Relaxed structures from a DFT study of Ca on In's site at the intrinsic stacking fault on (111) in InAs (F-43m)

They can include metastable forms, forms that only their symmetry keeps from distorting, and reference structures, such as a clean host or a free molecule. Many lattices were held, and may come from another functional. Learned potentials proposed many of the starting structures, and made any amorphous part.

A periodic cell with the fault and a point defect at one site (96 As, 1 Ca and 95 In atoms, charge -1), relaxed in r2SCAN:
192
Lattice="13.0058 -7.5089 0 0 15.0178 0 0 0 28.3332" pbc="T T T"
In 10.843 -3.757 -0.001
In 6.499 3.752 0
In 2.168 11.268 -0.001
As 6.501 -3.753 2.641
As 0 0 2.648
As 4.335 0 2.647
As 8.668 0.001 2.641
As 2.168 3.754 2.647
As 10.84 3.755 2.641
As 0 7.506 2.641
As 4.335 7.507 2.641
As 8.672 7.511 2.641
As 10.843 -3.757 2.651
As 6.498 3.752 2.652
As 2.168 11.269 2.651
In 8.668 -5.003 3.526
In 6.503 -1.251 3.533
In 10.835 -1.25 3.526
In 2.168 -1.245 3.543
In 0.005 2.5 3.543
In 4.33 2.5 3.543
In 8.674 2.505 3.526
In 2.168 6.258 3.533
In 6.506 6.259 3.526
In 10.837 6.257 3.533
In 0.001 10.009 3.526
In 4.334 10.009 3.526
As 8.665 -5 6.174
As 2.168 -1.24 6.194
As 6.5 -1.25 6.184
As 10.831 -1.248 6.174
As 0.01 2.498 6.194
As 4.326 2.498 6.193
As 8.677 2.509 6.174
As 2.168 6.255 6.184
As 6.511 6.26 6.174
As 10.841 6.259 6.184
As 0.002 10.004 6.175
As 4.334 10.004 6.174
In 10.832 -6.249 7.06
In 8.668 -2.501 7.073
In 12.996 -2.501 7.06
In 2.169 1.252 7.135
In 6.51 1.26 7.059
In 10.839 1.252 7.067
In 4.346 5.008 7.059
In 8.674 5.008 7.073
In 2.168 8.757 7.073
In 6.503 8.761 7.067
In 0.004 12.505 7.06
In 4.332 12.505 7.06
As 10.824 -6.246 9.703
As 8.671 -2.503 9.724
As 12.989 -2.495 9.702
As 6.519 1.263 9.702
As 10.838 1.252 9.714
As 4.353 5.014 9.702
As 8.672 5.007 9.724
As 2.168 8.76 9.724
As 6.503 8.76 9.714
As 0.003 12.497 9.703
As 4.334 12.496 9.703
As 2.168 1.252 9.784
In 10.838 -3.753 10.627
In 4.383 -0.026 10.608
In 8.673 0.003 10.611
In 13.003 0.001 10.611
In 2.169 3.809 10.609
In 6.505 3.756 10.627
In 10.841 3.752 10.611
In 4.339 7.509 10.611
In 8.67 7.512 10.611
In 12.96 7.483 10.61
In 2.169 11.262 10.628
In 6.502 11.261 10.61
As 4.468 -0.078 13.221
As 2.167 3.907 13.222
As 12.877 7.435 13.223
As 10.859 -3.767 13.288
As 8.715 -0.016 13.269
As 12.997 0.047 13.269
As 6.481 3.742 13.287
As 10.803 3.725 13.269
As 8.627 7.493 13.269
As 4.344 7.556 13.269
As 6.539 11.232 13.269
As 2.167 11.288 13.288
In 4.388 -2.517 14.141
In 6.54 1.211 14.14
Ca 2.171 1.253 14.12
In 12.952 4.995 14.141
In 0.014 5.059 14.141
In 4.318 5.058 14.14
In 10.801 8.72 14.141
In 8.689 -2.514 14.151
In 10.838 1.252 14.174
In 8.651 4.995 14.151
In 2.167 8.781 14.151
In 6.504 8.76 14.173
As 4.34 -2.491 16.817
As 8.671 -2.504 16.819
As 6.494 1.242 16.816
As 10.837 1.251 16.836
As 0.013 5.004 16.817
As 4.322 5.002 16.816
As 8.67 5.005 16.819
As 13.002 5.018 16.817
As 2.167 8.761 16.819
As 6.502 8.76 16.836
As 10.847 8.751 16.817
As 2.166 1.251 16.936
In 10.846 -3.758 17.683
In 6.497 -3.748 17.701
In 0.014 0.008 17.749
In 4.32 0.009 17.748
In 8.661 0.002 17.7
In 2.168 3.736 17.748
In 6.497 3.751 17.683
In 10.845 3.761 17.701
In 0.003 7.501 17.701
In 4.332 7.499 17.7
In 8.68 7.511 17.7
In 2.169 11.272 17.683
As 10.843 -3.758 20.348
As 6.497 3.751 20.348
As 2.167 11.269 20.348
As 6.509 -3.755 20.362
As 4.356 -0.013 20.402
As 8.673 -0.006 20.361
As 2.167 3.778 20.402
As 10.832 3.754 20.362
As 0.003 7.514 20.362
As 4.332 7.514 20.361
As 8.667 7.503 20.362
As 12.984 7.496 20.403
In 8.677 -5.009 21.236
In 2.168 -1.25 21.247
In 10.844 -1.256 21.236
In 0.001 2.502 21.247
In 4.333 2.502 21.247
In 8.664 2.5 21.236
In 6.497 6.253 21.236
In 0 10.019 21.236
In 4.334 10.019 21.236
In 6.519 -1.261 21.267
In 10.822 6.248 21.268
In 2.168 6.276 21.267
As 8.673 -5.008 23.896
As 13.004 -5.006 23.906
As 6.512 -1.257 23.921
As 10.84 -1.253 23.896
As 4.336 2.503 23.907
As 8.667 2.501 23.896
As 2.167 6.268 23.921
As 6.5 6.255 23.896
As 10.828 6.252 23.922
As 0 10.014 23.897
As 4.335 10.014 23.896
As 2.167 13.764 23.906
In 10.837 -6.258 24.788
In 4.335 -2.503 24.787
In 8.68 -2.509 24.792
In 2.167 1.251 24.785
In 6.503 1.251 24.788
In 10.838 1.251 24.777
In 0 5.006 24.787
In 4.335 5.006 24.788
In 8.66 5 24.792
In 2.168 8.772 24.792
In 6.503 8.76 24.777
In -0.001 12.514 24.788
As 10.838 -6.258 27.443
As 4.335 -2.503 27.442
As 8.676 -2.507 27.446
As 2.167 1.251 27.442
As 6.502 1.251 27.443
As 10.838 1.251 27.434
As 0 5.005 27.443
As 4.335 5.005 27.443
As 8.665 5.002 27.446
As 2.167 8.767 27.446
As 6.502 8.76 27.434
As 0 12.515 27.443
In 6.503 -3.755 28.322
In 0 0 28.328
In 4.335 0 28.327
In 8.671 -0.001 28.322
In 2.168 3.754 28.327
In 10.838 3.753 28.322
In 0 7.509 28.322
In 4.335 7.51 28.322
In 8.67 7.509 28.322

A periodic cell with the fault and a point defect at one site (96 As, 1 Ca and 95 In atoms, charge -1), relaxed in r2SCAN:
192
Lattice="13.0058 -7.5089 0 0 15.0178 0 0 0 28.3332" pbc="T T T"
In 0 0 0
In 8.671 0 -0.002
In 4.335 7.509 -0.002
As 10.84 -3.758 2.642
As 6.486 -3.745 2.632
As 4.331 0 2.642
As 2.165 3.75 2.642
As 6.519 3.764 2.631
As 10.84 3.758 2.642
As 0 7.489 2.632
As 8.674 7.509 2.642
As 2.165 11.266 2.642
As 0 0 2.65
As 8.67 0 2.65
As 4.335 7.509 2.65
In 8.654 -4.997 3.502
In 2.166 -1.251 3.547
In 10.836 -1.259 3.536
In 6.497 -1.246 3.536
In 0 2.501 3.547
In 4.352 2.512 3.502
In 8.678 2.505 3.536
In 2.169 6.25 3.536
In 6.508 6.262 3.536
In 10.839 6.258 3.547
In 0 9.993 3.502
In 4.328 10.014 3.536
As 8.64 -4.989 6.142
As 4.366 2.521 6.141
As 0 9.977 6.142
As 10.839 -1.265 6.187
As 2.156 -1.245 6.193
As 6.491 -1.246 6.186
As 0 2.489 6.193
As 8.681 2.51 6.186
As 2.167 6.244 6.186
As 6.515 6.263 6.186
As 10.85 6.264 6.193
As 4.325 10.019 6.187
In 10.792 -6.23 7.063
In 4.321 -2.494 7.085
In 8.659 -2.5 7.066
In 10.842 1.24 7.066
In 2.215 1.279 7.06
In 6.511 1.261 7.066
In 0 4.988 7.085
In 4.347 5.008 7.066
In 8.686 5.015 7.085
In 2.164 8.749 7.066
In 6.495 8.769 7.066
In 0 12.461 7.062
As 10.73 -6.195 9.672
As 4.315 -2.491 9.739
As 8.636 -2.478 9.717
As 10.835 1.209 9.718
As 2.281 1.317 9.67
As 6.543 1.27 9.717
As 0 4.982 9.738
As 4.371 5.031 9.717
As 8.692 5.018 9.738
As 2.173 8.717 9.717
As 6.465 8.778 9.718
As 0 12.388 9.672
In 6.484 -3.743 10.607
In 10.789 -3.75 10.585
Ca 0.004 0.001 10.632
In 4.367 0.042 10.585
In 8.672 0 10.614
In 10.859 3.709 10.586
In 2.219 3.761 10.586
In 6.524 3.766 10.607
In 0.001 7.486 10.607
In 4.337 7.509 10.614
In 8.642 7.55 10.586
In 2.148 11.217 10.585
As 6.503 -3.754 13.275
As 10.836 -3.768 13.264
As 4.325 0.009 13.264
As 8.671 0 13.278
As 2.171 3.741 13.264
As 6.504 3.755 13.275
As 10.851 3.758 13.264
As 0 7.509 13.275
As 4.336 7.509 13.278
As 8.681 7.518 13.264
As 2.155 11.268 13.264
As -0.001 0 13.429
In 4.328 -2.499 14.141
In 0 4.997 14.141
In 8.678 5.01 14.141
In 10.844 -6.262 14.214
In 8.68 -2.508 14.152
In 2.16 1.247 14.214
In 6.494 1.245 14.152
In 10.837 1.262 14.152
In 4.326 5.001 14.152
In 2.168 8.771 14.152
In 6.512 8.754 14.152
In 0 12.522 14.214
As 4.332 -2.501 16.816
As 8.67 -2.502 16.821
As 10.839 1.25 16.821
As 6.505 1.252 16.821
As 0.001 5.001 16.816
As 4.338 5.007 16.821
As 8.675 5.008 16.816
As 2.169 8.759 16.821
As 6.502 8.761 16.821
As 10.818 -6.245 16.874
As 2.189 1.263 16.874
As 0.001 12.491 16.874
In 6.5 -3.752 17.698
In 10.836 -3.741 17.722
In 0.001 0 17.688
In 4.35 -0.004 17.722
In 8.672 0 17.699
In 10.829 3.745 17.722
In 2.172 3.768 17.722
In 6.508 3.757 17.698
In 0.001 7.504 17.698
In 4.336 7.509 17.699
In 8.659 7.505 17.722
In 2.179 11.254 17.722
As 6.504 -3.755 20.358
As 10.839 -3.747 20.376
As 0 0 20.354
As 4.342 -0.005 20.376
As 8.671 0 20.358
As 2.167 3.762 20.376
As 6.502 3.753 20.358
As 10.831 3.751 20.376
As 0 7.51 20.358
As 4.336 7.509 20.358
As 8.664 7.504 20.376
As 2.175 11.26 20.376
In 8.671 -5.006 21.245
In 2.165 -1.25 21.245
In 0.001 2.499 21.245
In 4.336 2.503 21.245
In 10.842 6.259 21.244
In 0.001 10.011 21.245
In 6.51 -1.256 21.25
In 10.839 -1.244 21.25
In 8.664 2.499 21.25
In 2.168 6.265 21.25
In 6.497 6.253 21.25
In 4.343 10.008 21.25
As 8.67 -5.006 23.903
As 2.166 -1.251 23.9
As 6.506 -1.254 23.905
As 10.838 -1.248 23.905
As 0 2.5 23.9
As 4.335 2.503 23.903
As 8.667 2.5 23.905
As 2.168 6.261 23.905
As 6.499 6.255 23.905
As 10.84 6.258 23.9
As 0 10.011 23.902
As 4.338 10.009 23.905
In 10.838 -6.258 24.787
In 4.334 -2.502 24.779
In 8.674 -2.504 24.791
In 6.501 1.249 24.79
In 2.168 1.251 24.787
In 10.838 1.254 24.79
In 0 5.004 24.779
In 4.333 5.005 24.79
In 8.672 5.007 24.779
In 2.169 8.763 24.791
In 6.505 8.758 24.79
In 0 12.515 24.787
As 10.839 -6.259 27.44
As 4.33 -2.501 27.43
As 8.671 -2.503 27.443
As 2.166 1.25 27.44
As 6.503 1.251 27.443
As 10.838 1.251 27.443
As 0 5 27.43
As 4.335 5.006 27.443
As 8.675 5.008 27.43
As 2.168 8.76 27.443
As 6.503 8.76 27.443
As 0 12.516 27.44
In 6.495 -3.75 28.317
In 10.84 -3.756 28.326
In 4.334 -0.001 28.326
In 2.166 3.753 28.326
In 6.511 3.759 28.317
In 10.838 3.756 28.326
In 0 7.5 28.317
In 8.672 7.508 28.326
In 2.168 11.265 28.326

A periodic cell with the fault and a point defect at one site (96 As, 1 Ca and 95 In atoms, charge -1), relaxed in r2SCAN:
192
Lattice="13.0058 -7.5089 0 0 15.0178 0 0 0 28.3332" pbc="T T T"
In 6.514 -3.76 -0.001
In 6.495 3.749 -0.001
In 0.001 7.52 -0.002
As 10.839 -3.755 2.649
As 0.001 0 2.646
As 4.335 0 2.649
As 8.671 0 2.638
As 2.168 3.754 2.649
As 10.839 3.755 2.649
As 4.336 7.509 2.638
As 8.672 7.509 2.649
As 2.168 11.264 2.648
As 6.509 -3.757 2.653
As 6.498 3.751 2.653
As 0.001 7.515 2.653
In 8.676 -5.008 3.539
In 2.168 -1.251 3.534
In 6.505 -1.25 3.527
In 10.838 -1.25 3.527
In 0.001 2.502 3.534
In 4.332 2.501 3.539
In 8.671 2.502 3.527
In 2.17 6.259 3.527
In 6.502 6.258 3.527
In 10.84 6.258 3.534
In 0.001 10.017 3.539
In 4.336 10.01 3.527
As 8.676 -5.009 6.192
As 2.166 -1.25 6.187
As 10.836 -1.252 6.179
As 6.504 -1.249 6.179
As 0 2.501 6.187
As 4.33 2.5 6.192
As 8.672 2.502 6.179
As 2.17 6.257 6.179
As 6.502 6.26 6.179
As 10.84 6.259 6.187
As 0 10.018 6.192
As 4.334 10.011 6.179
In 10.843 -6.26 7.086
In 4.337 -2.503 7.062
In 8.669 -2.502 7.068
In 2.163 1.249 7.086
In 10.839 1.25 7.067
In 6.505 1.254 7.067
In 0 5.008 7.062
In 4.338 5.007 7.067
In 8.67 5.006 7.062
In 2.167 8.759 7.067
In 6.502 8.763 7.067
In 0 12.521 7.086
As 10.845 -6.261 9.736
As 4.338 -2.504 9.71
As 8.665 -2.501 9.716
As 2.16 1.247 9.736
As 10.839 1.246 9.716
As 6.507 1.255 9.716
As 0 5.009 9.71
As 4.34 5.008 9.716
As 8.667 5.004 9.71
As 2.166 8.755 9.716
As 6.499 8.764 9.716
As 0 12.524 9.736
In 6.501 -3.753 10.617
In 10.837 -3.747 10.602
In 4.342 -0.002 10.602
In 8.671 0 10.612
In 10.833 3.75 10.602
In 2.169 3.762 10.602
In 6.504 3.756 10.617
In 0 7.507 10.617
In 4.335 7.509 10.612
In 8.664 7.506 10.602
In 2.173 11.259 10.602
In 0 0.001 10.677
As 6.505 -3.756 13.275
As 10.84 -3.735 13.252
As -0.001 0 13.335
As 4.35 -0.012 13.252
As 8.67 -0.001 13.267
As 10.819 3.746 13.252
As 2.164 3.774 13.252
As 6.5 3.753 13.275
As -0.001 7.512 13.275
As 4.335 7.509 13.267
As 8.654 7.497 13.252
As 2.185 11.256 13.252
In 10.79 -6.231 14.158
In 4.337 -2.505 14.175
In 8.672 -2.501 14.163
In 6.503 1.247 14.163
In 2.214 1.278 14.158
In 10.833 1.252 14.163
In -0.001 5.009 14.175
In 4.332 5.008 14.163
In 8.667 5.004 14.175
In 2.171 8.761 14.163
In 6.501 8.756 14.163
In -0.001 12.46 14.158
As 10.703 -6.18 16.771
As 4.317 -2.493 16.834
As 8.636 -2.474 16.822
As 10.829 1.207 16.822
As 2.303 1.329 16.77
As 6.546 1.266 16.821
As 0 4.984 16.833
As 4.37 5.034 16.822
As 8.689 5.016 16.833
As 2.176 8.715 16.822
As 6.46 8.774 16.822
As 0 12.359 16.77
Ca 0.002 0 17.648
In 6.485 -3.744 17.7
In 10.79 -3.74 17.686
In 4.373 0.034 17.686
In 8.67 0 17.719
In 10.851 3.705 17.686
In 2.216 3.769 17.686
In 6.522 3.765 17.7
In 0.001 7.488 17.7
In 4.335 7.508 17.719
In 8.635 7.543 17.686
In 2.156 11.214 17.686
As 6.505 -3.756 20.36
As 10.85 -3.759 20.355
As 4.326 -0.008 20.355
As 8.671 -0.001 20.375
As 2.157 3.75 20.355
As 6.502 3.753 20.361
As 10.836 3.766 20.355
As 0 7.51 20.36
As 4.336 7.508 20.375
As 8.68 7.5 20.355
As 2.17 11.275 20.355
As 0 0 20.466
In 8.68 -5.012 21.227
In 10.842 -1.262 21.239
In 6.493 -1.25 21.239
In 4.327 2.498 21.227
In 8.679 2.51 21.239
In 2.165 6.247 21.239
In 6.514 6.259 21.239
In 0 10.022 21.227
In 4.328 10.019 21.239
In 2.15 -1.241 21.285
In 0.001 2.482 21.285
In 10.858 6.268 21.285
As 8.675 -5.009 23.892
As 2.191 -1.264 23.939
As 6.507 -1.257 23.902
As 10.842 -1.247 23.901
As 0.001 2.528 23.939
As 4.333 2.5 23.892
As 8.665 2.502 23.901
As 10.817 6.244 23.939
As 2.166 6.263 23.901
As 6.501 6.252 23.901
As 0.001 10.016 23.892
As 4.343 10.011 23.901
In 10.841 -6.259 24.785
In 4.352 -2.512 24.806
In 8.678 -2.507 24.777
In 6.498 1.248 24.777
In 2.167 1.251 24.785
In 10.839 1.258 24.777
In 0.001 5.024 24.806
In 4.33 5.002 24.777
In 8.656 4.996 24.806
In 2.169 8.767 24.777
In 6.51 8.756 24.777
In 0.001 12.516 24.784
As 10.838 -6.257 27.444
As 8.674 -2.505 27.437
As 6.501 1.25 27.437
As 2.17 1.252 27.444
As 10.839 1.254 27.437
As 4.334 5.004 27.437
As 2.168 8.763 27.437
As 6.506 8.759 27.437
As 0.001 12.513 27.444
As 4.346 -2.509 27.46
As 0.001 5.017 27.46
As 8.662 5 27.46
In 10.84 -3.755 28.327
In 0.001 0 28.322
In 4.336 0 28.326
In 8.672 0 28.315
In 2.169 3.754 28.326
In 10.84 3.755 28.326
In 4.336 7.509 28.315
In 8.672 7.508 28.326
In 2.169 11.263 28.326

A periodic cell with the fault and a point defect at one site (96 As, 1 Ca and 95 In atoms, charge -1), relaxed in r2SCAN:
192
Lattice="13.0058 -7.5089 0 0 15.0178 0 0 0 28.3332" pbc="T T T"
In 0.007 0.004 0.043
In 4.327 0.005 0.042
In 2.168 3.745 0.042
As 6.508 -3.755 2.643
As 10.842 -3.756 2.637
As 8.674 -0.004 2.643
As 6.5 3.753 2.637
As 10.833 3.754 2.643
As 0.003 7.514 2.644
As 4.333 7.513 2.643
As 8.668 7.504 2.644
As 2.168 11.267 2.637
As 4.361 -0.014 2.694
As 2.168 3.783 2.694
As 12.981 7.494 2.695
In 8.676 -5.009 3.521
In 2.169 -1.251 3.532
In 10.844 -1.253 3.521
In 0.001 2.503 3.532
In 4.336 2.503 3.532
In 8.666 2.5 3.521
In 6.498 6.255 3.521
In 0 10.018 3.521
In 4.337 10.017 3.521
In 6.524 -1.263 3.555
In 10.818 6.245 3.555
In 2.168 6.281 3.555
As 8.673 -5.007 6.181
As 13.004 -5.005 6.191
As 6.514 -1.257 6.208
As 10.841 -1.253 6.181
As 4.338 2.504 6.191
As 8.669 2.502 6.181
As 2.168 6.269 6.208
As 6.501 6.256 6.181
As 10.828 6.252 6.208
As 0.001 10.014 6.181
As 4.336 10.014 6.181
As 2.168 13.764 6.191
In 10.837 -6.257 7.072
In 4.336 -2.504 7.072
In 8.682 -2.508 7.078
In 2.168 1.252 7.068
In 6.505 1.252 7.072
In 10.839 1.252 7.061
In 0 5.007 7.072
In 4.336 5.007 7.072
In 8.661 5 7.078
In 2.169 8.773 7.078
In 6.504 8.761 7.061
In 0 12.514 7.072
As 10.838 -6.256 9.726
As 4.335 -2.504 9.726
As 8.675 -2.505 9.73
As 2.168 1.251 9.723
As 6.503 1.252 9.726
As 10.838 1.251 9.716
As -0.001 5.005 9.726
As 4.336 5.005 9.726
As 8.667 5.004 9.731
As 2.168 8.765 9.73
As 6.503 8.76 9.716
As 0.001 12.514 9.726
In 10.841 -3.756 10.621
In 0.001 0 10.613
In 4.335 0 10.613
In 8.672 0.002 10.61
In 13.004 0.001 10.61
In 2.168 3.754 10.613
In 6.501 3.753 10.621
In 10.839 3.753 10.61
In 4.338 7.51 10.61
In 8.67 7.511 10.61
In 2.168 11.266 10.621
In 6.503 11.262 10.611
As 10.837 -3.754 13.279
As 0.001 0.001 13.273
As 4.334 0.001 13.272
As 8.672 0.004 13.269
As 13.002 -0.001 13.27
As 2.168 3.752 13.272
As 6.504 3.755 13.28
As 10.841 3.751 13.269
As 4.34 7.507 13.269
As 8.669 7.513 13.269
As 2.168 11.262 13.279
As 6.5 11.261 13.27
In 4.336 -2.501 14.164
In 8.664 -2.499 14.155
In 6.502 1.249 14.164
In 2.167 1.251 14.17
In 10.838 1.251 14.168
In 0.002 5.006 14.164
In 4.332 5.006 14.164
In 8.677 5.01 14.154
In 13.004 5.007 14.164
In 2.168 8.752 14.155
In 6.503 8.76 14.168
In 10.838 8.758 14.164
As 10.843 -6.257 16.82
As 4.333 -2.5 16.82
As 8.654 -2.493 16.809
As 2.168 1.252 16.827
As 6.5 1.252 16.82
As 10.839 1.252 16.827
As 0.002 5.002 16.82
As 4.334 5.003 16.82
As 8.689 5.016 16.809
As 2.168 8.74 16.809
As 6.504 8.761 16.827
As 0.003 12.518 16.82
In 6.497 -3.752 17.712
In 10.822 -3.744 17.68
In 0.002 0.001 17.724
In 4.335 0.001 17.724
In 8.666 0.005 17.713
In 2.169 3.753 17.724
In 6.521 3.764 17.679
In 10.846 3.757 17.712
In -0.001 7.502 17.712
In 4.338 7.502 17.713
In 8.677 7.514 17.713
In 2.169 11.244 17.68
As 10.808 -3.737 20.319
As 6.535 3.773 20.318
As 2.168 11.228 20.319
As 6.493 -3.748 20.362
As 0.013 0.007 20.369
As 4.323 0.007 20.369
As 8.661 0.006 20.362
As 2.168 3.74 20.369
As 10.849 3.76 20.362
As 0.001 7.496 20.362
As 4.336 7.497 20.362
As 8.682 7.515 20.362
In 8.664 -4.997 21.244
In 12.96 -4.979 21.239
In 10.828 -1.249 21.244
In 4.384 2.531 21.237
In 8.679 2.512 21.244
In 6.515 6.26 21.244
In 0.005 10.001 21.243
In 4.332 10.001 21.244
In 2.169 13.712 21.239
In 6.489 -1.243 21.257
In 2.169 6.24 21.257
In 10.854 6.266 21.256
As 12.897 -4.944 23.85
As 4.449 2.568 23.848
As 2.167 13.638 23.848
As 6.484 -1.241 23.91
As 10.805 -1.228 23.897
As 8.71 2.519 23.896
As 13.002 2.461 23.896
As 2.167 6.235 23.91
As 6.537 6.282 23.896
As 10.858 6.268 23.91
As 4.341 9.97 23.897
As 8.633 10.028 23.896
In 10.81 -6.222 24.758
In 8.651 -2.491 24.778
In 12.96 -2.497 24.758
Ca 2.172 1.251 24.799
In 6.533 1.288 24.758
In 10.839 1.251 24.789
In 4.382 5.014 24.758
In 8.692 5.017 24.778
In 2.168 8.737 24.778
In 6.504 8.76 24.789
In 0.017 12.471 24.758
In 4.318 12.471 24.758
As 10.849 -6.264 27.43
As 4.335 -2.491 27.43
As 8.671 -2.504 27.438
As 6.492 1.244 27.429
As 10.839 1.251 27.447
As 0.011 4.999 27.43
As 4.324 5 27.43
As 8.67 5.005 27.438
As 2.168 8.761 27.438
As 6.503 8.76 27.447
As 0 12.527 27.43
As 2.167 1.251 27.6
In 10.846 -3.76 28.306
In 6.494 -3.747 28.313
In 8.661 0.004 28.314
In 6.495 3.749 28.305
In 10.847 3.761 28.314
In 0.002 7.497 28.313
In 4.334 7.498 28.314
In 8.681 7.512 28.314
In 2.168 11.273 28.306

A periodic cell with the fault and a point defect at one site (96 As, 1 Ca and 95 In atoms, charge -1), relaxed in r2SCAN:
192
Lattice="13.0058 -7.5089 0 0 15.0178 0 0 0 28.3332" pbc="T T T"
Ca 0.003 0 0.005
As 6.503 -3.754 2.645
As 10.849 -3.76 2.636
As 4.325 -0.006 2.636
As 2.157 3.749 2.636
As 6.502 3.755 2.644
As 10.838 3.767 2.636
As 0 7.51 2.644
As 8.681 7.503 2.636
As 2.168 11.277 2.636
As 8.671 0 2.652
As 4.335 7.51 2.652
As 0 0 2.807
In 8.679 -5.01 3.513
In 10.84 -1.261 3.519
In 6.493 -1.247 3.519
In 4.327 2.499 3.512
In 8.679 2.51 3.519
In 2.166 6.247 3.519
In 6.513 6.262 3.519
In 0 10.022 3.513
In 4.327 10.02 3.519
In 2.16 -1.246 3.583
In 0 2.495 3.582
In 10.846 6.263 3.582
As 8.673 -5.007 6.177
As 2.193 -1.266 6.235
As 6.506 -1.255 6.182
As 10.84 -1.246 6.182
As 0 2.532 6.234
As 4.332 2.502 6.177
As 8.665 2.503 6.182
As 10.813 6.244 6.234
As 2.166 6.263 6.182
As 6.499 6.254 6.182
As 0 10.016 6.177
As 4.34 10.012 6.182
In 10.838 -6.257 7.072
In 4.356 -2.514 7.093
In 8.676 -2.504 7.06
In 6.499 1.248 7.06
In 2.168 1.252 7.072
In 10.837 1.257 7.06
In 0 5.031 7.093
In 4.33 5.005 7.06
In 8.65 4.994 7.093
In 2.169 8.767 7.06
In 6.507 8.757 7.06
In 0 12.516 7.072
As 10.836 -6.256 9.73
As 4.345 -2.508 9.745
As 8.671 -2.503 9.72
As 2.169 1.253 9.73
As 6.502 1.251 9.72
As 10.838 1.253 9.72
As 0 5.018 9.745
As 4.334 5.006 9.72
As 8.66 5.001 9.745
As 2.168 8.762 9.72
As 6.503 8.76 9.72
As 0 12.513 9.73
In 6.513 -3.76 10.621
In 10.837 -3.752 10.614
In 0 0 10.612
In 4.337 0.001 10.614
In 8.671 0.001 10.608
In 6.493 3.749 10.621
In 2.169 3.756 10.614
In 10.838 3.753 10.614
In 0 7.521 10.621
In 4.335 7.509 10.608
In 8.669 7.51 10.614
In 2.168 11.262 10.614
As 6.506 -3.756 13.282
As 10.835 -3.755 13.276
As -0.001 0 13.275
As 4.335 0.002 13.276
As 8.67 0 13.272
As 2.169 3.754 13.276
As 6.498 3.752 13.282
As 10.839 3.753 13.275
As -0.001 7.514 13.282
As 4.334 7.509 13.272
As 8.669 7.511 13.276
As 2.165 11.262 13.276
In 10.837 -6.258 14.165
In 4.333 -2.502 14.157
In 8.671 -2.5 14.168
In 6.503 1.249 14.168
In 2.166 1.251 14.165
In 10.834 1.252 14.168
In -0.001 5.005 14.156
In 4.333 5.009 14.168
In 8.67 5.006 14.156
In 2.169 8.761 14.168
In 6.5 8.758 14.168
In -0.001 12.515 14.165
As 10.839 -6.257 16.825
As 4.331 -2.5 16.815
As 8.671 -2.501 16.827
As 2.167 1.252 16.824
As 6.504 1.251 16.827
As 10.837 1.251 16.827
As 0 5.001 16.814
As 4.335 5.008 16.827
As 8.675 5.009 16.814
As 2.169 8.76 16.827
As 6.502 8.76 16.827
As 0 12.516 16.824
In 10.84 -3.754 17.709
In 6.496 -3.75 17.701
In 0 0.001 17.715
In 4.335 -0.001 17.709
In 8.671 0.001 17.717
In 2.166 3.755 17.709
In 6.51 3.759 17.7
In 10.838 3.757 17.709
In 0 7.502 17.7
In 4.335 7.51 17.717
In 8.672 7.508 17.709
In 2.168 11.266 17.709
As 6.485 -3.744 20.348
As 6.521 3.765 20.347
As 0 7.489 20.347
As 10.839 -3.758 20.357
As 0 0 20.364
As 4.331 0.001 20.357
As 8.67 0 20.367
As 2.166 3.751 20.357
As 10.841 3.758 20.357
As 4.335 7.509 20.367
As 8.675 7.51 20.357
As 2.165 11.267 20.357
In 8.653 -4.995 21.218
In 4.353 2.514 21.218
In 0 9.992 21.218
In 10.836 -1.259 21.251
In 2.166 -1.25 21.261
In 6.497 -1.245 21.251
In 0 2.502 21.261
In 8.679 2.506 21.251
In 2.17 6.25 21.251
In 6.509 6.264 21.251
In 10.84 6.259 21.262
In 4.328 10.015 21.251
As 8.64 -4.987 23.858
As 10.839 -1.263 23.902
As 2.155 -1.244 23.907
As 6.492 -1.245 23.902
As 0 2.489 23.907
As 4.367 2.522 23.857
As 8.681 2.51 23.902
As 2.167 6.246 23.902
As 6.514 6.264 23.902
As 10.851 6.265 23.907
As 0 9.977 23.857
As 4.325 10.019 23.902
In 10.791 -6.229 24.778
In 4.32 -2.493 24.797
In 8.66 -2.5 24.784
In 10.842 1.242 24.783
In 2.215 1.28 24.776
In 6.511 1.26 24.783
In 0 4.989 24.796
In 4.346 5.009 24.783
In 8.686 5.015 24.796
In 2.165 8.751 24.783
In 6.496 8.769 24.784
In 0 12.461 24.777
As 10.73 -6.194 27.389
As 4.316 -2.491 27.45
As 8.637 -2.479 27.436
As 10.834 1.211 27.436
As 2.28 1.318 27.386
As 6.541 1.269 27.436
As 0 4.984 27.449
As 4.369 5.031 27.436
As 8.69 5.018 27.449
As 2.172 8.72 27.436
As 6.466 8.778 27.436
As 0 12.387 27.387
In 6.482 -3.742 28.317
In 10.793 -3.748 28.298
In 4.365 0.037 28.297
In 8.671 0 28.328
In 10.855 3.712 28.298
In 2.214 3.763 28.298
In 6.524 3.767 28.317
In 0 7.486 28.317
In 4.336 7.51 28.328
In 8.643 7.546 28.298
In 2.151 11.221 28.297
